Relaxed structures from a DFT study of HNMe2 adsorbed on bare α-quartz SiO2(0001), closed by siloxane bridges

They can include metastable forms and reference structures, such as a clean host or a free molecule. Learned potentials proposed many of the starting structures, and made any amorphous part.

A slab (C2H21NO77Si35), relaxed in r2SCAN+rVV10 with the first 56 atoms held:
136
Lattice="12.8783 0 0 -6.4392 11.153 0 0 0 29" pbc="T T F"
O 4.898 0.035 5
H 0.004 0.703 5.009
O 0.299 1.628 5
H 8.283 2.296 5.009
O 8.578 3.221 5
H 3.683 3.89 5.009
O 3.978 4.815 5
H -0.916 5.483 5.009
O -0.621 6.408 5
H 7.363 7.076 5.009
O 7.658 8.001 5
H 2.764 8.669 5.009
O 3.058 9.595 5
H -1.836 10.263 5.009
H 6.634 0.006 5.192
H 2.035 1.599 5.192
H 10.314 3.192 5.192
H 5.714 4.786 5.192
H 1.115 6.379 5.192
H -3.485 7.972 5.192
H 4.794 9.565 5.192
O 7.541 0.274 5.441
O 2.942 1.867 5.441
O -1.658 3.46 5.441
O 6.621 5.053 5.441
O 2.022 6.647 5.441
O -2.578 8.24 5.441
O 5.701 9.833 5.441
Si 4.106 0.968 6.098
Si -0.493 2.562 6.098
Si 7.786 4.155 6.098
Si 3.187 5.748 6.098
Si -1.413 7.341 6.098
Si 6.866 8.935 6.098
Si 2.267 10.528 6.098
O 9.677 0.513 6.697
O 5.077 2.107 6.697
O 0.478 3.7 6.697
O 8.757 5.293 6.697
O 4.157 6.887 6.697
O -0.442 8.48 6.697
O -5.042 10.073 6.697
O -0.869 1.538 7.291
O 7.41 3.131 7.291
O 2.81 4.724 7.291
O -1.789 6.317 7.291
O 6.49 7.911 7.291
O 1.891 9.504 7.291
O -2.709 11.097 7.291
Si 10.744 0.739 7.89
Si 6.144 2.333 7.89
Si 1.545 3.926 7.89
Si -3.054 5.519 7.89
Si 5.224 7.113 7.89
Si 0.625 8.706 7.89
Si -3.974 10.299 7.89
O 6.543 0.881 8.459
O 1.945 2.473 8.455
O 10.222 4.066 8.456
O 5.627 5.661 8.454
O 1.022 7.252 8.456
O -3.574 8.847 8.458
O 4.705 10.44 8.457
O 10.153 1.574 9.134
O 5.554 3.168 9.134
O 0.957 4.76 9.135
O -3.644 6.354 9.134
O 4.634 7.947 9.134
O 0.036 9.541 9.134
O -4.567 11.133 9.133
Si 1.861 1.48 9.716
Si 10.139 3.074 9.718
Si 5.543 4.669 9.716
Si 0.941 6.261 9.719
Si -3.657 7.854 9.719
Si 4.622 9.448 9.719
Si 0.022 11.041 9.72
O 7.704 0.244 10.691
O 0.548 1.587 10.664
O 3.104 1.833 10.686
O 8.828 3.18 10.669
O -1.495 3.433 10.687
O 4.228 4.777 10.662
O 6.784 5.023 10.69
O -0.371 6.363 10.669
O 2.185 6.622 10.687
O 7.909 7.958 10.669
O -2.414 8.209 10.69
O 3.31 9.554 10.669
O 5.866 9.803 10.689
O -1.29 11.145 10.67
Si 7.83 0.318 12.306
Si 0.505 1.432 12.288
Si 3.232 1.911 12.301
Si 8.785 3.027 12.294
Si -1.37 3.505 12.302
Si 4.186 4.62 12.286
Si 6.909 5.099 12.305
Si -0.413 6.215 12.295
Si 2.31 6.697 12.303
Si 7.866 7.806 12.294
Si -2.288 8.283 12.306
Si 3.268 9.401 12.295
Si 5.992 9.879 12.305
Si -1.333 10.992 12.296
O 8.861 1.476 12.709
O 4.262 3.069 12.7
O -0.334 4.66 12.706
O 7.94 6.255 12.709
O 3.346 7.848 12.707
O -1.258 9.44 12.71
O -5.854 11.036 12.706
O -0.842 2.088 12.848
O 2.835 5.273 12.843
O 3.758 0.496 12.855
O 6.376 0.598 12.936
O 1.776 2.197 12.926
O 7.438 3.683 12.855
O 10.056 3.786 12.934
O 5.453 5.378 12.932
O -1.762 6.865 12.854
O 0.857 6.974 12.931
O 6.519 8.462 12.855
O -3.742 8.564 12.935
O 1.921 10.055 12.855
O 4.539 10.16 12.935
H 1.358 4.244 14.46
H -0.652 3.663 15.527
N 1.371 4.195 15.471
H 3.456 4.374 15.505
H 0.446 2.263 15.614
H 2.892 2.686 15.594
C 0.307 3.316 15.917
C 2.675 3.724 15.901
H 0.248 3.338 17.007
H 2.735 3.761 16.991

A slab (C2H21NO77Si35), relaxed in r2SCAN+rVV10 with the first 56 atoms held:
136
Lattice="12.8783 0 0 -6.4392 11.153 0 0 0 29" pbc="T T F"
O 4.898 0.035 5
H 0.004 0.703 5.009
O 0.299 1.628 5
H 8.283 2.296 5.009
O 8.578 3.221 5
H 3.683 3.89 5.009
O 3.978 4.815 5
H -0.916 5.483 5.009
O -0.621 6.408 5
H 7.363 7.076 5.009
O 7.658 8.001 5
H 2.764 8.669 5.009
O 3.058 9.595 5
H -1.836 10.263 5.009
H 6.634 0.006 5.192
H 2.035 1.599 5.192
H 10.314 3.192 5.192
H 5.714 4.786 5.192
H 1.115 6.379 5.192
H -3.485 7.972 5.192
H 4.794 9.565 5.192
O 7.541 0.274 5.441
O 2.942 1.867 5.441
O -1.658 3.46 5.441
O 6.621 5.053 5.441
O 2.022 6.647 5.441
O -2.578 8.24 5.441
O 5.701 9.833 5.441
Si 4.106 0.968 6.098
Si -0.493 2.562 6.098
Si 7.786 4.155 6.098
Si 3.187 5.748 6.098
Si -1.413 7.341 6.098
Si 6.866 8.935 6.098
Si 2.267 10.528 6.098
O 9.677 0.513 6.697
O 5.077 2.107 6.697
O 0.478 3.7 6.697
O 8.757 5.293 6.697
O 4.157 6.887 6.697
O -0.442 8.48 6.697
O -5.042 10.073 6.697
O -0.869 1.538 7.291
O 7.41 3.131 7.291
O 2.81 4.724 7.291
O -1.789 6.317 7.291
O 6.49 7.911 7.291
O 1.891 9.504 7.291
O -2.709 11.097 7.291
Si 10.744 0.739 7.89
Si 6.144 2.333 7.89
Si 1.545 3.926 7.89
Si -3.054 5.519 7.89
Si 5.224 7.113 7.89
Si 0.625 8.706 7.89
Si -3.974 10.299 7.89
O 6.542 0.881 8.458
O 1.945 2.473 8.455
O 10.222 4.065 8.455
O 5.626 5.66 8.455
O 1.023 7.253 8.455
O -3.575 8.846 8.457
O 4.705 10.44 8.457
O 10.153 1.573 9.134
O 5.554 3.168 9.134
O 0.956 4.76 9.135
O -3.643 6.354 9.134
O 4.634 7.947 9.134
O 0.035 9.541 9.134
O -4.565 11.133 9.133
Si 1.861 1.481 9.716
Si 10.138 3.074 9.717
Si 5.542 4.669 9.716
Si 0.941 6.262 9.718
Si -3.657 7.854 9.719
Si 4.622 9.448 9.719
Si 0.021 11.041 9.72
O 7.704 0.244 10.69
O 0.548 1.587 10.664
O 3.104 1.834 10.688
O 8.827 3.18 10.668
O -1.496 3.432 10.685
O 4.228 4.775 10.663
O 6.783 5.024 10.69
O -0.372 6.365 10.667
O 2.185 6.621 10.687
O 7.908 7.958 10.668
O -2.415 8.211 10.69
O 3.31 9.554 10.669
O 5.866 9.803 10.689
O -1.291 11.145 10.67
Si 7.83 0.319 12.306
Si 0.504 1.432 12.288
Si 3.231 1.911 12.302
Si 8.784 3.027 12.294
Si -1.37 3.505 12.3
Si 4.185 4.62 12.287
Si 6.909 5.099 12.305
Si -0.414 6.215 12.293
Si 2.31 6.697 12.303
Si 7.865 7.806 12.294
Si -2.289 8.284 12.306
Si 3.267 9.401 12.294
Si 5.991 9.879 12.305
Si -1.334 10.992 12.295
O 8.861 1.476 12.709
O 4.261 3.07 12.703
O -0.334 4.66 12.703
O 7.94 6.255 12.709
O 3.345 7.848 12.707
O -1.258 9.441 12.71
O -5.855 11.036 12.707
O -0.843 2.088 12.848
O 2.834 5.273 12.844
O 3.758 0.496 12.856
O 6.376 0.598 12.935
O 1.774 2.196 12.928
O 7.437 3.683 12.855
O 10.056 3.787 12.933
O 5.453 5.378 12.933
O -1.763 6.865 12.853
O 0.856 6.974 12.93
O 6.518 8.462 12.855
O -3.743 8.565 12.935
O 1.92 10.056 12.855
O 4.538 10.16 12.934
H 1.333 4.256 14.459
H -0.694 3.716 15.516
N 1.34 4.207 15.47
H 3.426 4.348 15.514
H 0.373 2.293 15.613
H 2.834 2.67 15.603
C 0.255 3.35 15.912
C 2.632 3.712 15.907
H 0.191 3.377 17.002
H 2.686 3.75 16.998

A slab (C2H21NO77Si35), relaxed in r2SCAN+rVV10 with the first 56 atoms held:
136
Lattice="12.8783 0 0 -6.4392 11.153 0 0 0 29" pbc="T T F"
O 4.898 0.035 5
H 0.004 0.703 5.009
O 0.299 1.628 5
H 8.283 2.296 5.009
O 8.578 3.221 5
H 3.683 3.89 5.009
O 3.978 4.815 5
H -0.916 5.483 5.009
O -0.621 6.408 5
H 7.363 7.076 5.009
O 7.658 8.001 5
H 2.764 8.669 5.009
O 3.058 9.595 5
H -1.836 10.263 5.009
H 6.634 0.006 5.192
H 2.035 1.599 5.192
H 10.314 3.192 5.192
H 5.714 4.786 5.192
H 1.115 6.379 5.192
H -3.485 7.972 5.192
H 4.794 9.565 5.192
O 7.541 0.274 5.441
O 2.942 1.867 5.441
O -1.658 3.46 5.441
O 6.621 5.053 5.441
O 2.022 6.647 5.441
O -2.578 8.24 5.441
O 5.701 9.833 5.441
Si 4.106 0.968 6.098
Si -0.493 2.562 6.098
Si 7.786 4.155 6.098
Si 3.187 5.748 6.098
Si -1.413 7.341 6.098
Si 6.866 8.935 6.098
Si 2.267 10.528 6.098
O 9.677 0.513 6.697
O 5.077 2.107 6.697
O 0.478 3.7 6.697
O 8.757 5.293 6.697
O 4.157 6.887 6.697
O -0.442 8.48 6.697
O -5.042 10.073 6.697
O -0.869 1.538 7.291
O 7.41 3.131 7.291
O 2.81 4.724 7.291
O -1.789 6.317 7.291
O 6.49 7.911 7.291
O 1.891 9.504 7.291
O -2.709 11.097 7.291
Si 10.744 0.739 7.89
Si 6.144 2.333 7.89
Si 1.545 3.926 7.89
Si -3.054 5.519 7.89
Si 5.224 7.113 7.89
Si 0.625 8.706 7.89
Si -3.974 10.299 7.89
O 6.543 0.88 8.458
O 1.947 2.473 8.454
O 10.223 4.066 8.456
O 5.623 5.661 8.457
O 1.021 7.251 8.454
O -3.574 8.847 8.457
O 4.705 10.44 8.456
O 10.156 1.574 9.135
O 5.554 3.168 9.134
O 0.955 4.759 9.135
O -3.644 6.354 9.134
O 4.633 7.948 9.134
O 0.037 9.54 9.135
O -4.565 11.133 9.134
Si 1.863 1.481 9.715
Si 10.14 3.075 9.719
Si 5.541 4.668 9.719
Si 0.94 6.26 9.716
Si -3.657 7.854 9.719
Si 4.621 9.448 9.718
Si 0.022 11.041 9.72
O 7.703 0.245 10.69
O 0.547 1.587 10.66
O 3.104 1.835 10.688
O 8.829 3.18 10.669
O -1.495 3.437 10.688
O 4.228 4.774 10.668
O 6.783 5.024 10.69
O -0.371 6.362 10.666
O 2.187 6.619 10.681
O 7.909 7.96 10.668
O -2.414 8.209 10.69
O 3.309 9.556 10.667
O 5.865 9.803 10.688
O -1.291 11.145 10.669
Si 7.829 0.32 12.306
Si 0.503 1.433 12.283
Si 3.231 1.911 12.303
Si 8.784 3.028 12.294
Si -1.37 3.507 12.304
Si 4.186 4.62 12.294
Si 6.909 5.099 12.305
Si -0.413 6.214 12.292
Si 2.312 6.697 12.295
Si 7.866 7.806 12.294
Si -2.288 8.284 12.305
Si 3.267 9.403 12.292
Si 5.992 9.878 12.303
Si -1.335 10.993 12.294
O 8.861 1.477 12.709
O 4.259 3.069 12.707
O -0.333 4.661 12.71
O 7.941 6.255 12.708
O 3.345 7.85 12.703
O -1.257 9.441 12.709
O -5.855 11.037 12.704
O -0.844 2.087 12.845
O 2.834 5.277 12.847
O 3.756 0.495 12.853
O 6.375 0.599 12.934
O 1.772 2.197 12.924
O 7.437 3.683 12.854
O 10.055 3.787 12.935
O 5.454 5.381 12.934
O -1.76 6.867 12.855
O 0.859 6.978 12.924
O 6.519 8.463 12.854
O -3.742 8.564 12.935
O 1.92 10.056 12.855
O 4.538 10.16 12.933
H 1.503 3.996 14.538
N 1.383 4.038 15.541
H 0.027 5.702 15.542
H 0.65 2.08 15.589
H -0.639 3.31 15.584
H 1.763 6.097 15.566
C 0.378 3.074 15.947
C 1.016 5.388 15.924
H 0.334 3.033 17.038
H 0.981 5.46 17.014

A slab (C2H21NO77Si35), relaxed in r2SCAN+rVV10 with the first 56 atoms held:
136
Lattice="12.8783 0 0 -6.4392 11.153 0 0 0 29" pbc="T T F"
O 4.898 0.035 5
H 0.004 0.703 5.009
O 0.299 1.628 5
H 8.283 2.296 5.009
O 8.578 3.221 5
H 3.683 3.89 5.009
O 3.978 4.815 5
H -0.916 5.483 5.009
O -0.621 6.408 5
H 7.363 7.076 5.009
O 7.658 8.001 5
H 2.764 8.669 5.009
O 3.058 9.595 5
H -1.836 10.263 5.009
H 6.634 0.006 5.192
H 2.035 1.599 5.192
H 10.314 3.192 5.192
H 5.714 4.786 5.192
H 1.115 6.379 5.192
H -3.485 7.972 5.192
H 4.794 9.565 5.192
O 7.541 0.274 5.441
O 2.942 1.867 5.441
O -1.658 3.46 5.441
O 6.621 5.053 5.441
O 2.022 6.647 5.441
O -2.578 8.24 5.441
O 5.701 9.833 5.441
Si 4.106 0.968 6.098
Si -0.493 2.562 6.098
Si 7.786 4.155 6.098
Si 3.187 5.748 6.098
Si -1.413 7.341 6.098
Si 6.866 8.935 6.098
Si 2.267 10.528 6.098
O 9.677 0.513 6.697
O 5.077 2.107 6.697
O 0.478 3.7 6.697
O 8.757 5.293 6.697
O 4.157 6.887 6.697
O -0.442 8.48 6.697
O -5.042 10.073 6.697
O -0.869 1.538 7.291
O 7.41 3.131 7.291
O 2.81 4.724 7.291
O -1.789 6.317 7.291
O 6.49 7.911 7.291
O 1.891 9.504 7.291
O -2.709 11.097 7.291
Si 10.744 0.739 7.89
Si 6.144 2.333 7.89
Si 1.545 3.926 7.89
Si -3.054 5.519 7.89
Si 5.224 7.113 7.89
Si 0.625 8.706 7.89
Si -3.974 10.299 7.89
O 6.543 0.88 8.457
O 1.944 2.473 8.456
O 10.223 4.066 8.455
O 5.625 5.66 8.456
O 1.026 7.252 8.452
O -3.574 8.847 8.458
O 4.706 10.44 8.457
O 10.151 1.573 9.133
O 5.555 3.168 9.134
O 0.955 4.761 9.134
O -3.643 6.354 9.135
O 4.636 7.948 9.135
O 0.037 9.54 9.135
O -4.566 11.134 9.133
Si 1.862 1.481 9.718
Si 10.138 3.073 9.717
Si 5.543 4.669 9.718
Si 0.943 6.262 9.714
Si -3.657 7.854 9.719
Si 4.624 9.448 9.719
Si 0.023 11.041 9.719
O 7.706 0.244 10.689
O 0.552 1.587 10.669
O 3.109 1.834 10.684
O 8.827 3.181 10.667
O -1.495 3.428 10.685
O 4.229 4.774 10.666
O 6.784 5.025 10.69
O -0.371 6.372 10.662
O 2.187 6.62 10.682
O 7.909 7.959 10.669
O -2.414 8.21 10.691
O 3.311 9.554 10.668
O 5.867 9.804 10.69
O -1.289 11.144 10.669
Si 7.833 0.319 12.305
Si 0.509 1.434 12.295
Si 3.235 1.911 12.298
Si 8.787 3.029 12.293
Si -1.368 3.503 12.3
Si 4.187 4.62 12.29
Si 6.91 5.099 12.305
Si -0.413 6.216 12.286
Si 2.313 6.695 12.297
Si 7.866 7.807 12.294
Si -2.288 8.284 12.306
Si 3.27 9.401 12.293
Si 5.994 9.881 12.305
Si -1.331 10.992 12.294
O 8.864 1.477 12.707
O 4.265 3.069 12.705
O -0.33 4.661 12.692
O 7.942 6.255 12.709
O 3.346 7.848 12.705
O -1.255 9.44 12.709
O -5.85 11.036 12.707
O 2.835 5.273 12.845
O 3.761 0.496 12.853
O 6.379 0.598 12.934
O -0.839 2.09 12.852
O 1.782 2.2 12.926
O 7.439 3.683 12.855
O 10.059 3.79 12.93
O 5.455 5.379 12.934
O -1.759 6.866 12.853
O 0.859 6.972 12.926
O 6.52 8.463 12.854
O -3.741 8.563 12.936
O 1.922 10.055 12.854
O 4.54 10.16 12.934
H 1.166 4.121 14.487
N 1.148 4.149 15.498
H -0.656 5.21 15.494
H 3.102 3.407 15.583
H 0.772 6.257 15.683
H 3.018 5.178 15.759
C 0.34 5.273 15.936
C 2.509 4.226 15.997
H 0.225 5.235 17.022
H 2.505 4.119 17.084
